Relaxed structures from a DFT study of interstitial O near the interface of amorphous HfO2 on amorphous SiO2

They can include metastable forms and reference structures, such as a clean host or a free molecule. Learned potentials proposed many of the starting structures, and made any amorphous part.

A periodic cell (Hf80O301Si70, charge -1, net moment 1 μB), relaxed in HSE06:
451
Lattice="11 11 0 -11 11 0 0 0 24.3671" pbc="T T T"
Hf -2.993 7.361 0.014
O -3.895 14.737 0.029
O -3.881 3.908 0.053
Hf -2.98 18.402 0.136
Si -2.915 13.456 0.195
Si 7.932 13.451 0.158
Hf 3.247 10.757 0.278
O 0.83 8.612 0.414
Hf -7.627 10.648 0.385
O 1.218 3.326 0.514
O 1.182 14.338 0.576
O 0.652 19.827 0.576
Hf 4.294 7.594 0.903
O -3.875 12.313 0.897
O 6.91 12.379 0.876
O -1.718 2.842 0.992
Hf -6.494 7.307 0.996
Hf -0.355 4.64 1.067
O -9.383 11.482 1.126
O -1.65 13.894 1.141
O -2.066 5.963 1.186
O 6.192 7.996 1.19
Hf -0.202 10.185 1.171
Hf -0.392 15.729 1.199
O -2.026 8.82 1.255
O 1.485 11.265 1.319
O -4.587 6.682 1.413
O -2.064 19.75 1.422
Hf -0.168 21.579 1.405
Hf 7.252 10.146 1.481
O -2.288 16.876 1.514
Hf -3.571 10.317 1.593
O -6.319 9.317 1.736
O 3.384 9.288 1.855
O 8.93 11.247 1.899
O -6.888 11.867 1.92
O 3.898 11.872 1.896
O -1.782 11.25 1.957
Hf -8.628 13.177 1.988
Hf 2.224 13.18 2.094
O -8.35 9.443 2.154
O 0.661 5.877 2.271
O 0.626 17.028 2.324
O 4.139 14.317 2.438
Hf -3.494 5.151 2.485
O 3.415 6.717 2.495
O -6.838 14.438 2.539
O 3.415 17.714 2.496
Hf 5.626 12.959 2.712
Hf -5.309 13.053 2.791
O 7.277 14.132 2.829
O 0.041 1.303 2.938
O 0.109 8.981 2.868
O 5.772 10.824 2.904
O -1.29 4.2 3.036
O -3.544 14.034 3.038
O 0.118 20.247 3.022
Hf -1.817 2.02 3.077
O -4.88 11.026 3.075
O 0.304 12.814 3.077
Hf 1.588 7.562 3.245
O -3.513 9.049 3.164
Hf -1.663 12.971 3.155
Hf -3.078 16.03 3.246
Hf 1.648 18.833 3.249
O 1.432 3.426 3.327
Hf -1.739 8.101 3.301
O 7.504 9.225 3.316
O -1.14 15.223 3.281
O 1.828 14.791 3.369
Hf -1.697 19.359 3.405
Hf -7.139 10.451 3.515
Hf 3.63 10.472 3.504
O -5.203 5.269 3.625
O -5.015 16.512 3.639
Hf 4.002 5.135 3.713
Hf 3.76 15.952 3.667
O -2.883 6.435 3.928
O -8.415 12.003 3.863
O 2.553 12.093 3.966
Hf 0.246 4.921 4.251
O 8.116 11.696 4.336
O -2.687 17.741 4.33
O -0.197 7.041 4.388
O -2.603 11.517 4.359
Hf 0.412 16.156 4.351
O -0.1 18.237 4.449
O 2.669 8.785 4.462
O 2.105 5.965 4.584
O -8.165 8.793 4.585
O 5.38 12.704 4.673
O -5.691 12.853 4.677
O 2.186 17.103 4.685
Hf 6.606 10.198 4.833
Hf 1.102 1.956 4.89
Hf -4.152 9.975 4.892
Hf 1.136 13.069 5.049
O -1.036 2.415 5.102
O -1.926 8.847 5.19
O -6.143 10.157 5.215
O 4.61 10.202 5.197
O -1.016 13.413 5.248
O 3.804 3.931 5.333
O -1.771 20.171 5.315
Hf -4.448 6.083 5.425
O -4.797 8.113 5.439
O 6.112 8.245 5.439
O 3.829 14.875 5.375
O 4.466 6.336 5.542
O -3.34 15.514 5.455
O -10.743 11.2 5.647
O 4.504 17.267 5.624
O 0.273 11.255 5.699
Hf -4.458 17.313 5.683
O 1.196 3.858 5.761
O 1.241 14.955 5.81
O -3.582 4.333 5.856
O -0.917 5.284 5.962
Hf 9.183 11.35 6.027
O -0.813 16.426 6.048
Hf -6.777 8.344 6.148
Hf 4.085 8.398 6.131
Hf -1.799 11.542 6.169
Hf -1.166 7.277 6.258
Hf -1.175 18.424 6.252
Hf 4.465 13.215 6.382
Hf -6.612 13.257 6.379
Hf -1.96 3.617 6.613
Hf 2.634 5.168 6.552
O -8.619 12.646 6.602
Hf -1.89 14.754 6.589
Hf 2.779 16.212 6.635
O -3.642 10.736 6.702
O 7.277 10.685 6.677
O 2.432 12.68 6.667
O -2.975 6.753 6.982
O 0.442 8.113 7.11
O -2.964 17.854 7.074
O 0.482 19.12 7.147
Hf 0.825 10.147 7.231
Hf -10.13 10.159 7.196
O 8.413 12.802 7.182
O -2.688 12.993 7.186
O 3.075 7.037 7.393
O -8.202 9.737 7.371
O 2.759 9.735 7.362
O 4.878 11.544 7.538
O -6.111 11.595 7.529
O 3.205 18.052 7.512
O -5.143 13.944 7.617
O 9.832 10.334 7.73
O -1.191 10.363 7.742
O 5.889 13.846 7.696
O 3.371 3.724 7.931
O 5.048 8.732 7.892
O -5.89 8.774 7.938
O 1.167 5.559 7.998
O 0.036 14.111 8.037
O 3.414 14.723 7.989
O 1.261 16.575 8.044
O 0.019 3.08 8.062
O -5.177 16.814 8.103
O -5.25 5.76 8.245
Hf -4.268 12.047 8.248
Hf 6.774 11.973 8.243
Hf 1.818 2.273 8.499
O -2.18 4.258 8.544
O -2.165 15.325 8.504
Hf 1.845 13.292 8.55
O -10.108 11.482 8.69
O 0.877 11.505 8.707
Hf 1.647 7.45 8.775
Hf 1.682 18.477 8.804
Hf -3.257 6.029 8.874
Hf -6.969 10.349 8.945
Hf 4.015 10.355 8.955
Hf -3.213 17.077 8.959
O -1.237 6.536 9.24
Hf -5.899 15.056 9.24
Hf -0.198 4.659 9.275
Hf 5.106 15.02 9.312
Hf -0.162 15.695 9.266
O -1.214 17.558 9.261
Hf -6.099 7.371 9.359
Hf 4.898 7.389 9.359
O -7.663 12.297 9.504
O 3.33 12.284 9.536
O 0.415 8.973 9.579
O 6.079 10.441 9.586
O -4.886 10.495 9.597
O -2.558 12.159 9.642
O 0.423 19.977 9.627
O -7.812 8.524 9.695
O 3.173 8.493 9.66
Hf -0.905 10.839 9.74
Hf 10.098 10.81 9.708
O 8.413 12.112 9.658
O -4.046 7.606 9.806
O 6.924 7.622 9.833
O 3.79 5.8 9.921
O -5.023 13.236 10.049
O 3.761 16.817 9.995
O 5.956 13.198 10.139
O -4.102 4.612 10.218
O -4.12 15.644 10.186
O 1.397 3.57 10.295
O 1.389 14.577 10.314
O 1.06 6.293 10.485
O 1.048 17.303 10.502
O -1.935 9.301 10.649
Hf -3.018 13.931 10.601
Hf 7.977 13.914 10.6
O 9.051 9.293 10.65
O -1.154 3.702 10.929
Hf -0.609 7.696 10.885
O -1.157 14.729 10.91
Hf -0.588 18.709 10.908
Hf -3.945 9.366 10.976
Hf 7.052 9.377 10.997
O -7.004 14.661 11.018
O -0.172 0.916 11.123
O 3.972 14.647 11.067
O -0.187 11.942 11.158
O 5.112 8.344 11.307
O -5.858 8.353 11.299
O -7.085 10.602 11.269
O 3.894 10.593 11.291
Hf 2.589 5.077 11.448
Hf -6.794 12.683 11.38
Hf 4.211 12.675 11.428
Hf 2.584 16.1 11.466
Hf 0.287 2.616 11.887
O -2.01 6.655 11.915
Hf 0.278 13.647 11.919
O -2.017 17.643 11.897
Si -6.812 9.32 12.206
Si 4.177 9.312 12.227
O -3.651 10.869 12.199
O 7.311 10.9 12.179
O -8.617 12.885 12.336
O 2.358 12.882 12.376
O -3.134 13.414 12.456
O 7.844 13.44 12.467
O 0.341 7.929 12.579
O 0.356 18.913 12.599
O -5.557 12.566 12.897
O 1.053 4.348 12.966
O 3.491 5.891 13.022
O -3.738 8.204 12.993
O 7.272 8.215 12.964
O -8.074 8.711 13.004
O 2.927 8.703 13.044
O 5.424 12.566 12.965
O 1.004 15.389 13.008
O 3.494 16.944 13.001
Si -4.001 12.174 13.068
Si 6.991 12.197 13.071
Si -2.599 7.06 13.333
Si -2.601 18.057 13.315
O -5.789 9.738 13.427
O 5.212 9.735 13.435
O 0.339 1.926 13.775
Si -9.141 12.434 13.833
O 0.316 12.965 13.808
Si 1.815 12.405 13.86
O 1.837 10.825 13.976
O -9.028 10.865 13.994
Si 0.053 7.607 14.121
Si 6.18 8.661 14.137
O -3.294 16.852 14.128
Si 0.052 18.642 14.144
O -1.336 4.136 14.232
O -3.27 5.849 14.156
Si -4.827 8.676 14.157
O -1.546 7.799 14.325
O -1.555 18.806 14.307
Si 0.254 4.554 14.407
Si 4.353 6.026 14.37
O -5.625 7.315 14.449
O 5.387 7.293 14.376
Si -8.692 9.362 14.368
Si 2.271 9.355 14.388
O -1.338 15.202 14.406
Si 4.332 17.058 14.359
Si 0.258 15.611 14.472
O 0.418 6.136 14.628
O -3.603 11.913 14.619
O 7.471 11.904 14.588
O -5.921 15.588 14.611
O 5.077 15.628 14.569
O 0.426 17.191 14.703
O 2.809 13.03 14.944
O -8.19 13.158 14.894
O 0.979 8.605 14.975
O 0.969 19.687 14.952
Si -2.578 4.732 15.107
Si -2.624 15.821 15.189
O -3.943 9.384 15.312
O 7.07 9.362 15.287
O -7.59 9.313 15.545
O 3.358 9.388 15.579
O -3.775 3.805 15.713
O 3.437 17.273 15.706
O 0.722 3.887 15.802
O 3.57 6.31 15.779
Si -3.3 10.838 15.765
Si 7.658 10.832 15.752
O -3.767 14.806 15.754
O 0.785 14.95 15.848
Si 5.612 14.918 15.926
Si -5.385 14.86 15.964
O -1.716 10.898 16.161
O 4.992 13.454 16.226
O 9.187 10.877 16.307
O -6.043 13.403 16.263
O -1.836 5.374 16.386
Si -7.604 12.979 16.384
Si 3.467 12.97 16.411
O -2.051 16.655 16.449
O 0.409 12.461 16.733
O 0.292 1.444 16.831
O -7.928 11.5 16.912
Si -7.611 9.936 17.031
O 6.755 11.241 17.021
Si 0.897 2.948 17.098
Si 3.396 9.928 17.094
O 3.277 11.521 17.073
Si 0.982 13.957 17.098
Si 4.376 6.198 17.188
O -4.025 11.205 17.158
O -5.917 15.735 17.233
O 5.038 15.813 17.172
Si 4.117 17.158 17.173
O 5.649 7.188 17.337
Si -0.863 11.64 17.331
O 2.498 2.911 17.361
O 2.579 13.931 17.363
O -5.836 7.346 17.501
Si 10.016 11.658 17.468
O -6.185 9.892 17.7
O 4.808 9.62 17.755
Si -2.139 5.678 17.93
O -8.599 9.046 17.94
O -3.544 6.394 18.029
O 2.357 9.107 18.016
O -1.73 12.751 18.149
Si -2.016 16.722 18.052
Si -4.765 10.288 18.244
Si 6.189 10.29 18.172
O 9.146 12.815 18.222
O 2.964 17.395 18.284
O 3.355 6.594 18.362
O -0.366 10.561 18.436
O 0.162 3.473 18.452
O -0.973 6.625 18.469
O -3.988 8.898 18.54
O 7.14 9.02 18.485
O 0.259 14.397 18.484
O -0.679 17.472 18.538
Si -4.623 7.413 18.566
Si 6.556 7.516 18.634
O 10.43 10.624 18.643
O -2.199 15.246 18.653
O -3.219 17.528 18.684
O -2.281 4.329 18.791
Si 2.629 7.877 19.045
Si -1.235 14.029 19.013
Si 2.588 18.826 18.994
Si -1.3 3.093 19.058
O 5.994 11.161 19.493
O 1.244 7.328 19.562
O -4.937 11.075 19.631
Si -0.317 7.195 19.811
O 1.241 18.639 19.798
Si -0.879 10.232 19.937
Si -0.291 18.227 19.911
O 5.79 7.27 20.027
O -5.075 6.981 20.062
O -7.299 8.269 20.084
Si 9.953 10.205 20.142
O -2.354 10.828 20.093
O -0.919 8.649 20.171
O -1.111 19.594 20.197
O 3.497 8.426 20.31
O 8.469 10.761 20.46
O -1.332 13.796 20.622
O -1.313 2.821 20.668
Si -3.757 11.302 20.694
Si 7.041 11.475 20.663
O 7.21 13.067 20.707
O -0.581 6.178 21.041
Si -6.294 7.436 21.032
O 0.075 10.953 21.033
O -3.754 12.876 20.989
Si 4.659 7.621 21.112
O -0.496 17.204 21.151
O -0.013 21.841 21.214
Si -2.663 2.823 21.575
Si -2.599 13.791 21.638
O 3.898 17.174 21.637
O 3.955 6.298 21.709
O -3.183 4.308 21.89
O -3.201 15.258 21.907
O -3.98 10.417 22.012
O 6.34 10.992 22.019
O -5.723 8.413 22.189
O 5.382 8.539 22.245
O 1.034 7.572 22.43
O 1.198 1.79 22.598
Si -0.328 6.628 22.581
Si 0.457 11.309 22.552
O 0.949 12.861 22.634
O -5.759 15.24 22.637
O 5.24 15.181 22.613
O 2.643 4.115 22.739
Si -10.454 11.285 22.671
O 2.596 15.031 22.728
Si -0.326 17.627 22.709
O 1.084 18.471 22.738
Si 3.877 16.049 22.811
Si 3.913 5.142 22.859
Si -5.08 9.699 22.918
O 1.771 10.297 22.923
Si -4.282 4.702 23.01
Si 6.088 9.776 23.014
O -9.2 10.194 23.018
O 8.417 13.069 23.015
O -1.561 7.529 23.075
O -2.282 13.128 23.095
Si -4.265 15.638 23.079
O -4.181 6.274 23.195
O -1.56 18.518 23.172
Si 1.645 8.66 23.415
O -6.16 10.733 23.437
Si 2.071 2.809 23.529
Si 1.92 13.803 23.542
O -4.143 17.17 23.465
O -0.14 5.408 23.613
O -0.595 10.87 23.665
O -0.267 16.368 23.73
Si 1.603 19.649 23.689
O 3.208 8.594 23.803
O 7.444 9.377 23.803
O 10.484 11.116 23.84
O -7.836 8.496 24.154
O 3.017 12.8 24.184
O 3.938 16.789 24.233
O 3.966 5.908 24.276
O -4.232 9.151 24.251
O 5.19 10.333 24.254
O -7.787 12.97 24.301

A periodic cell (Hf80O301Si70, charge -2), relaxed in HSE06:
451
Lattice="11 11 0 -11 11 0 0 0 24.3671" pbc="T T T"
O 7.01 14.648 0.044
Si -2.814 13.388 0.085
Hf -2.998 18.36 0.114
Hf -3.183 7.336 0.223
Si 7.99 13.35 0.159
Hf 3.179 10.779 0.277
O 1.125 3.41 0.503
O 0.748 8.671 0.474
O 0.668 19.969 0.467
O -3.683 12.114 0.567
O 1.167 14.338 0.634
Hf 4.272 7.664 0.883
O 7.068 12.207 0.927
O -1.705 2.818 1.029
Hf -0.478 4.719 1.104
Hf -6.768 7.672 1.129
O -1.631 13.869 1.123
O 6.188 7.995 1.213
O -6.088 9.893 1.221
Hf -0.302 10.275 1.191
Hf -0.383 15.743 1.201
O 1.438 11.317 1.297
O -2.337 5.805 1.416
O -4.854 7.461 1.42
O -2.127 8.824 1.384
O -2.305 16.774 1.411
Hf -3.825 10.294 1.494
O -8.869 11.14 1.476
O -2.11 19.574 1.503
Hf 0.095 21.59 1.512
Hf 7.37 10.06 1.568
O -6.743 12.29 1.674
O 3.292 9.306 1.863
O 3.9 11.853 1.902
O 9.137 11.104 2.002
Hf -8.647 13.261 1.964
O -1.852 11.226 2.077
Hf 2.207 13.157 2.127
O 0.601 5.944 2.263
O 0.574 16.971 2.433
O 3.379 6.787 2.457
O 4.223 14.277 2.469
O 3.34 17.473 2.539
O -7.94 8.846 2.557
O -6.942 14.595 2.574
O 0.274 1.406 2.731
Hf 5.681 12.887 2.662
O 0.115 9.144 2.913
O 5.806 10.76 2.89
O -3.605 14.03 2.905
O 7.391 13.96 2.918
Hf -7.166 10.623 2.98
O -5.019 11.249 3.009
Hf -5.434 13.255 3.023
O 0.214 20.111 3.01
Hf -1.694 1.913 3.059
Hf -3.195 4.946 3.125
O 0.287 12.778 3.108
Hf -1.701 12.958 3.146
Hf -3.096 16.005 3.138
O -1.226 4.169 3.158
Hf 1.553 7.688 3.205
O -3.566 9.335 3.332
O -1.187 15.2 3.291
O 1.478 3.53 3.351
Hf -1.78 8.416 3.428
O 7.622 9.259 3.448
O 1.852 14.712 3.438
Hf 3.649 10.462 3.517
Hf 1.701 18.665 3.467
Hf -1.609 19.307 3.482
O -5.107 5.387 3.627
O -5.035 16.502 3.578
Hf 3.951 5.259 3.727
Hf 3.855 15.904 3.659
O -8.222 12.236 3.807
O 2.561 12.058 3.983
O -2.785 6.745 4.15
O -2.748 17.706 4.229
Hf 0.352 5.026 4.275
O -0.175 7.161 4.384
O -2.779 11.694 4.414
O 8.234 11.658 4.359
Hf 0.386 16.032 4.426
O 2.692 8.807 4.467
O 2.135 6.074 4.592
O 5.455 12.629 4.639
O -0.162 18.083 4.572
O -6.488 10.062 4.799
O 2.184 16.982 4.765
Hf 1.271 2.056 4.936
Hf -4.455 10.315 4.854
Hf 6.62 10.263 4.867
O -5.527 12.831 4.921
O -0.913 2.385 5.06
Hf 1.129 13.016 5.077
O 4.612 10.239 5.235
O 2.181 19.668 5.174
O 3.847 3.961 5.328
O -3.339 4.469 5.33
O -1.721 9.121 5.341
O -0.997 13.394 5.256
O -4.842 8.322 5.445
O 6.131 8.303 5.43
O 3.958 14.898 5.442
O -3.392 15.47 5.405
O -1.542 20.083 5.405
Hf -4.46 6.366 5.468
O 4.514 6.384 5.539
O -10.635 11.243 5.482
Hf -4.41 17.354 5.546
O 4.513 17.374 5.627
O 1.252 3.952 5.779
O 0.297 11.221 5.759
O 1.3 14.877 5.882
O -0.845 5.342 5.968
Hf 9.329 11.338 6.031
Hf -6.872 8.44 6.14
Hf -1.804 11.382 6.117
Hf -1.171 7.335 6.227
Hf 4.111 8.424 6.154
O -0.824 16.301 6.156
Hf 4.503 13.163 6.334
Hf -1.115 18.319 6.407
Hf -1.929 3.644 6.454
Hf -6.598 13.358 6.524
Hf 2.703 5.176 6.617
Hf -2.002 14.666 6.569
O -3.703 10.708 6.701
O 7.39 10.655 6.686
O 2.493 12.647 6.67
O -8.588 12.747 6.656
Hf 2.82 16.211 6.66
Hf 1.126 20.825 6.666
O -3.015 6.755 6.997
O -3.006 17.791 7.035
O 0.44 8.086 7.146
O 8.496 12.823 7.111
O -7.999 9.847 7.229
O -2.626 12.869 7.196
Hf 0.822 10.122 7.309
O 0.527 18.981 7.331
O 3.129 7.056 7.432
O 2.776 9.746 7.391
O -6.062 11.615 7.483
O 9.97 10.243 7.643
O 4.961 11.558 7.558
O 6.014 13.837 7.578
O 3.22 18.055 7.568
O -5.055 13.96 7.737
O -1.192 10.373 7.817
O -5.867 8.769 7.904
O 5.08 8.757 7.91
O 0.06 3.034 8.005
O 3.464 3.806 7.959
O 1.206 5.587 8.009
O 3.486 14.698 8.01
O 0.03 14.032 8.082
O 1.321 16.48 8.107
O 5.772 5.817 8.219
Hf 6.892 11.935 8.216
Hf -4.217 12.028 8.242
O -2.138 4.314 8.341
O -5.292 5.728 8.319
O -9.852 11.093 8.353
Hf 1.866 13.3 8.529
O -2.223 15.257 8.51
Hf 1.661 1.989 8.642
Hf 1.691 7.466 8.809
O 0.923 11.499 8.768
Hf -3.233 6.019 8.912
Hf -6.961 10.413 8.917
Hf -3.259 17.033 8.944
Hf 4.059 10.384 8.966
Hf 1.765 18.35 8.999
Hf -0.168 4.645 9.171
Hf 5.223 14.89 9.196
Hf -0.196 15.647 9.234
O -1.253 17.543 9.172
O -1.25 6.513 9.265
Hf -6.132 7.413 9.319
Hf -5.915 15.081 9.315
Hf 4.921 7.422 9.389
Hf 10.399 10.619 9.51
O -7.6 12.347 9.511
O 3.379 12.319 9.535
O -7.808 8.676 9.63
O 0.431 8.975 9.582
O 6.144 10.437 9.574
O -4.888 10.496 9.58
O 8.508 12.057 9.631
O 3.202 8.545 9.689
O -2.556 12.16 9.682
O -4.063 7.602 9.798
O 6.96 7.621 9.842
Hf -0.899 10.866 9.783
O 0.494 19.865 9.811
O 3.771 5.866 9.99
O 3.41 17.141 10.044
O 6.02 13.147 10.077
O -5.024 13.237 10.145
O -3.997 4.526 10.151
O 1.433 3.66 10.272
O 1.397 14.535 10.331
O -4.115 15.658 10.253
O 0.312 1.2 10.385
O 1.064 6.337 10.494
O 9.118 9.314 10.603
Hf 8.026 13.799 10.592
Hf -3.027 13.943 10.612
O 0.874 17.17 10.57
O -1.933 9.304 10.653
O -1.143 3.663 10.831
Hf -0.604 7.696 10.875
O -1.16 14.736 10.914
O 4.042 14.741 10.937
Hf -0.67 18.617 10.92
Hf -3.949 9.368 10.954
Hf 7.131 9.397 10.962
O -6.992 14.7 11.091
O -0.176 11.934 11.232
O -5.871 8.372 11.276
O 5.153 8.409 11.319
O -7.066 10.649 11.31
O 3.936 10.662 11.297
Hf -6.721 12.711 11.414
Hf 4.202 12.745 11.417
Hf 2.582 5.115 11.456
Hf 2.536 16.081 11.464
Hf 0.34 2.63 11.756
O -1.996 6.643 11.922
Hf 0.265 13.67 11.922
O -2.114 17.614 11.923
Si -6.813 9.333 12.197
Si 4.206 9.372 12.228
O -3.689 10.873 12.18
O 7.321 10.872 12.221
O -8.595 12.916 12.299
O 2.402 12.974 12.41
O -3.094 13.411 12.47
O 7.932 13.373 12.47
O 0.342 7.96 12.568
O 0.305 18.871 12.594
O 0.993 4.29 12.949
O 5.464 12.631 12.915
O -3.745 8.196 12.967
O 7.241 8.238 12.988
O -8.078 8.672 12.963
O 2.94 8.753 13.021
O -5.528 12.595 12.972
O 0.94 15.434 13.009
O 3.487 16.882 13.006
O 3.412 5.927 13.082
Si -3.972 12.179 13.073
Si 7.006 12.185 13.084
Si -2.598 7.067 13.327
Si -2.663 18.06 13.343
O -5.803 9.721 13.442
O 0.262 1.722 13.542
O 5.191 9.795 13.476
Si -9.175 12.399 13.742
O 0.344 13.021 13.83
O -8.934 10.85 13.922
O 1.795 10.851 13.908
Si 1.831 12.439 13.872
Si 0.052 7.623 14.102
Si -4.828 8.656 14.144
Si 6.148 8.696 14.15
Si 0.009 18.652 14.143
O -1.376 4.144 14.222
O -3.279 5.875 14.172
O -3.356 16.863 14.164
O -1.545 7.811 14.316
Si -8.695 9.335 14.322
O -1.598 18.811 14.314
Si 0.209 4.563 14.38
Si 4.302 6.071 14.407
O -5.63 7.294 14.43
O 5.334 7.339 14.391
Si 2.253 9.397 14.355
Si 4.329 17.033 14.353
O -1.372 15.237 14.493
Si 0.228 15.645 14.483
O 0.418 6.139 14.584
O -3.507 11.885 14.595
O 7.423 11.918 14.625
O -5.963 15.636 14.636
O 5.087 15.612 14.587
O 0.395 17.222 14.745
O -8.35 13.19 14.864
O 0.928 19.734 14.903
O 0.982 8.617 14.955
O 2.86 12.966 14.975
Si -2.584 4.763 15.124
Si -2.676 15.861 15.243
O -3.911 9.353 15.284
O 7.032 9.373 15.32
O -7.617 9.26 15.516
O 3.305 9.469 15.577
Si -3.23 10.796 15.728
O 3.428 17.257 15.694
O -3.764 3.837 15.755
O 0.658 3.863 15.763
O 3.544 6.352 15.832
Si 7.599 10.844 15.792
O -3.821 14.838 15.801
O 0.838 14.982 15.819
Si -5.448 14.871 15.973
Si 5.622 14.933 15.958
O -1.644 10.837 16.134
O -6.135 13.41 16.196
Si -7.697 12.987 16.325
O 5.019 13.463 16.269
O -1.802 5.409 16.379
O 9.122 10.876 16.364
Si 3.499 12.96 16.45
O -2.128 16.761 16.473
O 0.47 12.484 16.656
O 0.211 1.454 16.835
O -8.013 11.492 16.814
Si -7.632 9.946 16.973
Si 0.825 2.955 17.083
Si 3.364 9.931 17.114
O -3.968 11.197 17.095
O 6.686 11.254 17.056
Si 1.017 13.981 17.057
Si 4.348 6.191 17.237
O 3.316 11.532 17.164
O 5.046 15.844 17.189
Si 4.108 17.178 17.161
O 2.426 2.901 17.343
Si -0.797 11.658 17.259
O -6.005 15.7 17.264
O 5.666 7.123 17.376
O 2.605 13.954 17.36
O -5.862 7.39 17.463
Si 9.943 11.688 17.507
O -6.188 9.98 17.595
O 4.783 9.552 17.733
Si -2.139 5.747 17.913
O -3.526 6.506 17.931
O -8.587 9.073 17.928
O 2.326 9.102 18.032
O -1.701 12.802 17.986
Si -2.032 16.772 18.076
Si -4.778 10.345 18.179
Si 6.132 10.268 18.186
O 9.059 12.862 18.216
O 2.955 17.416 18.27
O 0.086 3.504 18.426
O 3.34 6.612 18.416
O -0.229 10.658 18.406
O 0.268 14.426 18.424
O -0.969 6.663 18.495
Si -4.649 7.445 18.531
O 7.123 9.023 18.468
O -4.063 8.947 18.572
O -2.213 15.262 18.573
O -0.685 17.489 18.583
Si 6.553 7.519 18.665
O 10.38 10.703 18.717
O -2.345 4.4 18.769
O -3.209 17.552 18.788
Si -1.237 14.049 18.904
Si -1.385 3.148 19.041
Si 2.604 18.853 18.979
Si 2.599 7.893 19.091
O 5.892 11.102 19.528
O -4.927 11.226 19.508
O 1.224 7.338 19.643
O -2.305 10.977 19.827
O 1.251 18.694 19.776
Si -0.355 7.263 19.851
Si -0.842 10.333 19.873
Si -0.269 18.261 19.943
O -5.095 6.916 19.994
O 5.774 7.33 20.053
O -7.266 8.285 20.052
O -0.915 8.753 20.116
Si 9.872 10.236 20.192
O -1.094 19.627 20.23
O 3.478 8.474 20.338
O 8.351 10.697 20.455
Si -3.698 11.307 20.544
O -1.352 13.811 20.501
O -1.406 2.876 20.646
Si 6.947 11.438 20.69
O 7.149 13.022 20.726
Si -6.282 7.407 20.995
O 0.018 11.045 21.047
O -0.74 6.303 21.093
Si 4.64 7.664 21.137
O -3.725 12.811 21.078
O -0.42 17.266 21.209
O 10.78 10.936 21.339
Si -2.732 2.802 21.587
O -3.793 10.163 21.647
Si -2.568 13.816 21.572
O 3.869 17.178 21.6
O 3.938 6.329 21.694
O -3.276 15.245 21.801
O -3.344 4.239 21.932
O -5.651 8.34 22.144
O 6.279 10.986 22.072
O 5.374 8.519 22.308
O 1.01 2.047 22.445
O 0.868 7.639 22.486
Si 0.409 11.39 22.571
O -5.824 15.237 22.648
Si 0.489 0.507 22.674
O 2.555 4.269 22.734
Si -0.527 6.736 22.653
Si -4.891 9.66 22.688
O 0.959 12.923 22.65
O 1.112 18.717 22.664
O 5.085 15.233 22.796
Si -0.239 17.767 22.751
Si 3.893 5.204 22.863
O 1.692 10.335 22.941
O -9.191 10.477 22.904
O -5.942 10.848 22.938
O 2.524 15.167 22.856
Si 3.794 16.218 22.921
O 8.489 13.01 23
O -2.06 13.268 23.005
Si -4.29 15.574 23.037
Si -4.383 4.591 23.13
Si 6.062 9.771 23.08
O -1.737 7.594 23.212
O -1.549 18.567 23.186
O -4.205 6.128 23.428
Si 1.884 2.985 23.451
Si 1.533 8.704 23.457
O -4.14 17.1 23.458
Si 1.917 13.86 23.587
Si 1.637 19.924 23.591
O -0.32 5.477 23.66
O -0.649 10.968 23.685
O 3.106 8.609 23.798
O 7.438 9.384 23.848
O -0.099 16.543 23.808
O -4.035 9.27 24.019
O -0.29 0.411 24.054
O -7.814 8.882 24.065
O -8.015 13.005 24.115
O 3.019 12.838 24.198
O 3.817 17.144 24.224
O 3.975 5.966 24.273
O 5.107 10.28 24.278
Hf -7.316 11.024 24.309
O -3.882 14.614 24.289
